Relaxed surfaces of Bi2TiO5 (Cm)

Miller indices refer to the conventional cell with roughly a = 28.0 Å, b = 16.0 Å, c = 5.5 Å, beta = 89.5°. A slab's termination, or an adsorbate's site, needn't be the most stable one. Unless it was free, the lattice is the bulk crystal's, which may come from another functional.

A (210) slab (40 Bi, 100 O and 20 Ti atoms), relaxed in r2SCAN with the first 84 atoms held:
160
Lattice="5.5407 0 0 0.2963 42.4595 0 0 0 29.1252" pbc="T T F"
Ti 3.974 12.662 11.692
Bi 1.631 37.396 11.793
Bi 4.236 8.736 12.079
Ti 1.39 33.454 12.193
O 5.446 6.731 12.314
O 3.717 24.749 12.285
O 3.827 41.879 12.339
O 1.376 1.392 12.441
O 5.594 28.051 12.393
Bi 1.628 29.628 12.426
Bi 4.237 4.945 12.483
O 2.67 6.543 12.546
O 1.004 35.173 12.506
O 0.829 9.869 12.609
O 2.818 27.846 12.61
O 3.14 33.058 12.645
Ti 3.206 1.128 12.743
Bi 1.567 25.877 12.829
Bi 4.399 39.658 13.107
Ti 1.276 21.932 13.231
O 0.372 32.444 13.349
O 3.607 13.199 13.363
O 5.434 16.526 13.438
O 5.582 37.663 13.357
Bi 1.483 18.111 13.491
O 0.923 23.659 13.527
O 3.783 30.331 13.481
Bi 4.399 35.872 13.531
O 2.81 37.45 13.593
O 2.662 16.32 13.68
O 3.014 21.522 13.701
O 1.014 40.775 13.659
Ti 4.165 32.053 13.796
Bi 1.464 14.343 13.891
Bi 4.385 28.124 14.185
Ti 1.201 10.406 14.274
O 3.531 1.759 14.382
O 0.229 20.934 14.374
O 5.513 26.092 14.398
O 5.365 5.007 14.525
Bi 1.418 6.591 14.527
O 3.649 18.795 14.54
O 0.829 12.128 14.582
Bi 4.29 24.323 14.555
O 2.732 25.919 14.632
O 2.584 4.799 14.728
O 2.946 10.007 14.731
O 1.099 29.186 14.766
Ti 4.034 20.516 14.853
Bi 1.309 2.859 14.978
Bi 4.251 16.594 15.236
Ti 1.351 41.329 15.329
O 0.166 9.404 15.422
O 5.421 14.593 15.461
O 3.783 32.597 15.46
O 5.569 35.918 15.544
O 3.569 7.282 15.572
Bi 4.236 12.806 15.634
Bi 1.612 37.507 15.58
O 0.717 0.599 15.653
O 2.641 14.378 15.695
O 0.855 17.704 15.79
O 2.789 35.714 15.788
O 3.089 40.912 15.806
Ti 3.962 9.001 15.883
Bi 1.628 33.737 16.015
Bi 4.142 5.09 16.299
Ti 1.722 29.869 16.297
O 3.649 21.056 16.516
O 0.315 40.327 16.476
O 5.285 3.083 16.556
O 5.433 24.338 16.578
Bi 1.458 25.932 16.588
O 3.573 29.606 16.598
O 3.755 38.184 16.643
Bi 4.102 1.297 16.687
O 2.518 2.875 16.772
O 0.775 6.198 16.818
O 2.666 24.152 16.813
O 1.099 31.477 16.768
Ti 4.123 39.912 16.951
Bi 1.483 22.188 17.052
Bi 4.384 35.986 17.338
Ti 1.242 18.245 17.452
O 1.29 24.34 7.623
O 0.686 27.209 8.635
Bi 1.196 29.232 8.644
O 0.946 13.42 8.65
Ti 1.264 25.413 8.884
O 2.607 20.061 9.389
O 5.511 20.088 9.385
Bi 1.413 21.843 9.413
O 1.223 1.98 9.589
Bi 1.257 18.27 9.674
O 2.983 25.442 9.674
O 5.155 29.569 9.873
Ti 1.172 14.003 10.167
O 3.459 22.531 10.248
O 0.224 24.566 10.229
O 2.414 29.003 10.325
O 5.538 8.557 10.414
Bi 1.451 10.218 10.516
O 0.569 15.778 10.48
O 2.653 8.492 10.591
Ti 4.001 24.239 10.582
Bi 4.235 27.808 10.565
O 1.129 32.949 10.624
O 3.004 13.817 10.707
Bi 1.351 6.622 10.761
Ti 1.557 2.678 11.036
Bi 4.079 20.208 10.962
O 5.312 18.277 11.274
O 0.742 4.362 11.427
O 3.456 10.922 11.445
O 0.226 12.882 11.402
O 2.579 18.224 11.385
O 5.729 39.379 11.448
O 3.453 2.502 11.531
Bi 4.323 16.389 11.529
O 0.968 21.514 11.514
O 2.824 39.333 11.634
Bi 1.576 41.062 11.566
Bi 4.413 32.275 17.533
O 5.624 34.037 17.496
O 3.655 9.415 17.599
Bi 1.543 14.527 17.605
O 1.412 28.628 17.581
O 3.042 18.035 17.716
O 0.713 19.98 17.695
O 3.402 26.508 17.748
O 3.003 33.972 17.653
O 2.525 12.636 17.848
O 5.337 12.694 17.775
Ti 3.271 28.378 18.078
Bi 1.243 10.724 18.17
O 0.273 17.094 18.445
Bi 4.115 24.283 18.374
Ti 1.098 6.679 18.521
O 3.877 40.4 18.525
Bi 1.219 3.055 18.602
O 3.347 15.14 18.629
Bi 4.257 20.692 18.612
O 5.454 22.423 18.551
O 2.797 22.358 18.713
O 4.982 1.786 18.782
O 2.859 6.314 18.841
O 0.598 8.397 18.87
Ti 3.971 16.905 18.957
O 2.178 1.313 19.28
O 0.069 5.503 19.45
Bi 3.983 12.646 19.466
O 3.73 29.014 19.522
Bi 4.102 9.074 19.704
O 5.303 10.846 19.747
O 2.67 10.837 19.752
Ti 3.88 5.484 20.213
O 3.342 3.674 20.446
Bi 3.78 1.635 20.482
O 3.722 17.483 20.472
O 3.857 6.551 21.48

A (510) slab (40 Bi, 100 O and 20 Ti atoms), relaxed in r2SCAN with the first 72 atoms held:
160
Lattice="5.5407 0 0 0.1481 42.3421 0 0 0 24.879" pbc="T T F"
Bi 1.567 3.359 10.442
Bi 1.612 20.287 10.447
Bi 1.606 37.169 10.422
O 1.672 40.1 10.443
Bi 1.628 11.8 10.455
Bi 1.631 28.758 10.462
Ti 4.11 6.101 10.802
Ti 4.165 14.562 10.823
Ti 4.123 23.03 10.822
Ti 4.182 31.496 10.829
Ti 3.503 39.967 10.822
O 5.513 1.889 11.03
O 0.054 10.325 11.013
O 5.569 18.799 11.005
O 5.582 27.267 11.003
O 5.581 35.687 11.006
O 3.827 38.231 11.083
O 3.717 4.39 11.154
O 3.783 12.846 11.172
O 3.755 21.312 11.181
O 3.797 29.783 11.181
O 2.732 1.771 11.296
O 2.818 10.216 11.29
O 2.789 18.701 11.308
O 2.81 27.166 11.305
O 2.814 35.602 11.293
O 3.717 7.22 12.143
O 3.827 41.163 12.107
Bi 1.567 8.47 12.228
O 3.783 15.687 12.165
O 3.755 24.152 12.173
Bi 1.612 25.41 12.237
O 3.797 32.618 12.171
Bi 1.631 33.868 12.247
Bi 1.458 0.064 12.251
Bi 1.628 16.951 12.255
Bi 4.29 2.627 12.645
Bi 4.385 11.06 12.648
Bi 4.384 19.531 12.644
Bi 4.399 28 12.646
Bi 4.399 36.456 12.624
O 0.923 3.848 12.715
O 0.977 20.781 12.715
O 1.004 29.237 12.747
O 1.014 37.699 12.72
O 1.099 12.262 12.792
O 5.433 0.86 13.632
O 5.513 9.254 13.603
O 5.594 17.759 13.61
O 5.569 26.227 13.601
O 5.582 34.698 13.599
O 0.923 6.672 13.702
O 0.977 23.612 13.704
O 1.004 32.07 13.737
O 1.014 40.56 13.72
O 1.099 15.135 13.796
O 2.666 0.748 13.909
O 2.732 9.18 13.885
O 2.818 17.671 13.895
O 2.789 26.115 13.898
O 2.81 34.588 13.898
Ti 1.722 13.466 13.958
Ti 1.276 4.959 14.071
Ti 1.35 21.899 14.059
Ti 1.39 30.358 14.087
Ti 1.351 38.835 14.064
O 3.573 13.335 14.335
Bi 4.29 7.671 14.408
Bi 4.385 16.164 14.432
Bi 4.384 24.634 14.427
Bi 4.399 33.101 14.428
Bi 4.399 41.593 14.419
Bi 4.539 3.938 7.381
Bi 4.612 12.425 7.382
Bi 4.595 20.873 7.36
Bi 4.626 29.395 7.389
Bi 4.458 38.219 7.66
O 0.777 39.418 7.82
O 0.427 22.35 7.947
O 0.393 5.408 7.962
O 0.439 13.911 7.968
O 0.458 30.881 7.965
O 0.254 2.491 8.143
O 0.282 10.982 8.213
O 0.27 19.416 8.16
O 0.294 27.939 8.207
O 0.163 36.682 8.374
O 3.136 36.916 8.736
Ti 1.718 40.624 8.705
O 3.281 3.028 8.777
O 0.741 8.311 8.763
O 3.289 11.552 8.751
O 0.781 16.784 8.841
O 3.297 20.016 8.76
O 0.748 25.252 8.768
O 3.302 28.513 8.755
O 0.805 33.795 8.757
O 1.064 42.26 8.821
O 3.653 40.257 8.909
Ti 1.21 6.651 9.023
Ti 1.222 23.594 9.029
Ti 1.269 32.132 9.031
Ti 1.261 15.124 9.061
Bi 4.556 1.134 9.22
Bi 4.502 9.642 9.24
Bi 4.507 18.105 9.233
Bi 4.509 26.6 9.226
Bi 4.481 35.128 9.193
O 3.057 6.515 9.335
O 3.11 14.988 9.364
O 3.063 23.458 9.368
O 3.109 31.953 9.383
O 0.411 6.242 10.613
O 0.468 14.67 10.645
O 0.418 23.167 10.61
O 0.472 31.682 10.615
O 3.19 21.758 14.249
O 3.202 38.718 14.225
O 3.118 4.829 14.272
O 3.237 30.235 14.261
O 0.217 4.53 15.528
O 0.292 21.464 15.51
O 0.332 29.92 15.542
O 0.295 38.434 15.532
Bi 1.606 1.422 15.693
Bi 1.659 9.797 15.697
O 1.418 12.862 15.667
Bi 1.717 18.345 15.662
Bi 1.731 26.817 15.672
Bi 1.734 35.275 15.665
Ti 3.916 4.347 15.848
Ti 3.987 21.341 15.842
Ti 4.024 29.796 15.85
Ti 3.988 38.281 15.818
O 3.478 2.666 16.024
O 0.41 7.908 16.144
Ti 3.216 12.803 16.105
O 3.51 19.687 16.099
O 0.517 24.893 16.131
O 3.538 28.134 16.074
O 0.531 33.358 16.146
O 3.529 36.617 16.054
O 0.484 41.86 16.107
O 0.534 16.437 16.179
O 3.495 11.087 16.32
O 2.959 8.395 16.669
O 3.064 17.045 16.7
O 3.048 33.969 16.736
O 2.845 0.068 16.775
O 3.027 25.505 16.751
O 3.179 22.574 16.919
O 3.207 31.023 16.928
O 3.157 39.496 16.899
O 3.065 5.481 16.984
O 3.322 14.172 17.315
Bi 1.707 7.005 17.519
Bi 1.808 24.045 17.534
Bi 1.84 32.506 17.533
Bi 1.749 40.939 17.497
Bi 1.85 15.675 17.636

A (001) slab (40 Bi, 100 O and 20 Ti atoms), relaxed in r2SCAN with the first 64 atoms held:
160
Lattice="15.989 0 0 -7.9945 13.967 0 0 0 25.5729" pbc="T T F"
O 6.493 1.945 10.819
O 9.496 1.945 10.819
O -1.504 4.74 10.806
O 1.504 4.74 10.806
O -1.499 10.297 10.828
O 1.499 10.297 10.828
O -6.442 13.033 10.819
O 6.442 13.033 10.819
O 6.49 7.524 10.864
O 9.499 7.524 10.864
Ti 7.994 1.044 11.194
Ti 0 3.831 11.164
Ti 7.994 6.624 11.236
Ti 0 9.396 11.211
Bi 2.721 1.101 11.411
Bi 13.268 1.101 11.411
Bi 5.293 3.911 11.442
Bi 10.696 3.911 11.442
Bi -2.672 12.279 11.421
Bi 2.672 12.279 11.421
Bi -2.702 6.702 11.456
Bi 2.702 6.702 11.456
Bi -5.291 9.5 11.487
Bi 5.291 9.5 11.487
O 4.059 2.589 12.61
O 11.93 2.589 12.61
O 3.934 5.384 12.628
O 12.055 5.384 12.628
O -3.901 10.985 12.631
O 3.901 10.985 12.631
O -4.014 13.781 12.58
O 4.014 13.781 12.58
O -4.057 8.185 12.682
O 4.057 8.185 12.682
O 7.994 0.39 12.923
O 0 3.183 12.89
O 0 8.765 12.949
O 7.994 6.012 12.978
O 1.516 0.759 13.564
O 14.473 0.759 13.564
O 6.494 3.575 13.583
O 9.495 3.575 13.583
O -1.5 6.334 13.586
O 1.5 6.334 13.586
O -1.496 11.919 13.591
O 1.496 11.919 13.591
O 6.473 9.215 13.739
O 9.516 9.215 13.739
Ti 0 1.649 13.91
Ti 7.994 4.466 13.98
Ti 0 7.23 13.968
Ti 0 12.829 13.954
Bi -5.221 12.724 14.134
Bi 5.221 12.724 14.134
Bi 5.288 1.569 14.19
Bi 10.701 1.569 14.19
Bi 2.713 4.349 14.2
Bi 13.276 4.349 14.2
Bi 5.266 7.156 14.245
Bi 10.723 7.156 14.245
Bi -2.707 9.928 14.214
Bi 2.707 9.928 14.214
O 7.994 11.777 14.191
Ti 7.994 9.912 14.369
O 1.548 0.906 8.543
O 14.441 0.906 8.543
O 6.44 3.822 8.495
O 9.549 3.822 8.495
O -1.545 6.55 8.464
O 1.545 6.55 8.464
O 6.46 9.234 8.468
O 9.529 9.234 8.468
O -1.541 12.117 8.471
O 1.541 12.117 8.471
O 7.994 0.831 8.69
O 0 9.206 8.685
Bi 5.571 1.864 8.816
Bi 10.418 1.864 8.816
O 0 3.599 8.776
Bi -2.432 4.589 8.837
Bi 2.432 4.589 8.837
O 7.994 6.438 8.795
Bi -2.412 10.167 8.836
Bi 2.412 10.167 8.836
O 7.994 11.83 8.814
Bi -5.35 12.968 8.837
Bi 5.35 12.968 8.837
Ti 0 1.765 8.936
Bi 5.468 7.289 8.912
Bi 10.521 7.289 8.912
Ti 0 7.391 8.888
Ti 0 12.987 8.889
Ti 7.994 4.637 8.951
Ti 7.994 9.934 8.974
O 4.077 0.127 9.817
O 11.912 0.127 9.817
O 4.012 2.919 9.832
O 11.977 2.919 9.832
O -3.973 11.297 9.825
O 3.973 11.297 9.825
O 3.967 5.709 9.851
O 12.022 5.709 9.851
O -4.024 8.501 9.896
O 4.024 8.501 9.896
Ti 7.994 12.151 10.624
O 0 1.96 10.748
O 0 7.582 10.717
O 0 13.175 10.709
O 7.994 4.787 10.779
O 7.994 10.325 10.833
O 3.887 0.194 15.366
O 12.102 0.194 15.366
O 4.174 3.006 15.376
O 11.815 3.006 15.376
O 3.813 5.786 15.406
O 12.176 5.786 15.406
O -4.127 8.556 15.45
O 4.127 8.556 15.45
O -3.804 11.357 15.402
O 3.804 11.357 15.402
O 0 2.131 15.705
O 0 13.318 15.749
O 7.994 4.928 15.783
O 0 7.672 15.772
Ti 7.994 12.117 16.003
O 6.63 1.823 16.099
O 9.359 1.823 16.099
O -1.368 4.586 16.11
O 1.368 4.586 16.11
O 6.622 7.386 16.146
O 9.367 7.386 16.146
O -1.356 10.138 16.105
O 1.356 10.138 16.105
O 7.994 10.25 16.191
O -6.467 12.996 16.157
O 6.467 12.996 16.157
Ti 7.994 0.927 16.62
Ti 0 3.68 16.612
Ti 0 9.244 16.645
Ti 7.994 6.497 16.663
Bi 2.891 0.693 17.232
Bi 13.098 0.693 17.232
Bi -2.837 11.942 17.249
Bi 2.837 11.942 17.249
Bi 5.074 3.561 17.265
Bi 10.915 3.561 17.265
Bi -2.898 6.372 17.272
Bi 2.898 6.372 17.272
Bi -5.064 9.182 17.299
Bi 5.064 9.182 17.299
O 4.582 1.747 18.046
O 11.407 1.747 18.046
O 3.391 4.545 18.071
O 12.597 4.545 18.071
O 4.568 7.336 18.092
O 11.421 7.336 18.092
O -3.341 10.121 18.072
O 3.341 10.121 18.072
O -4.452 12.927 18.108
O 4.452 12.927 18.108
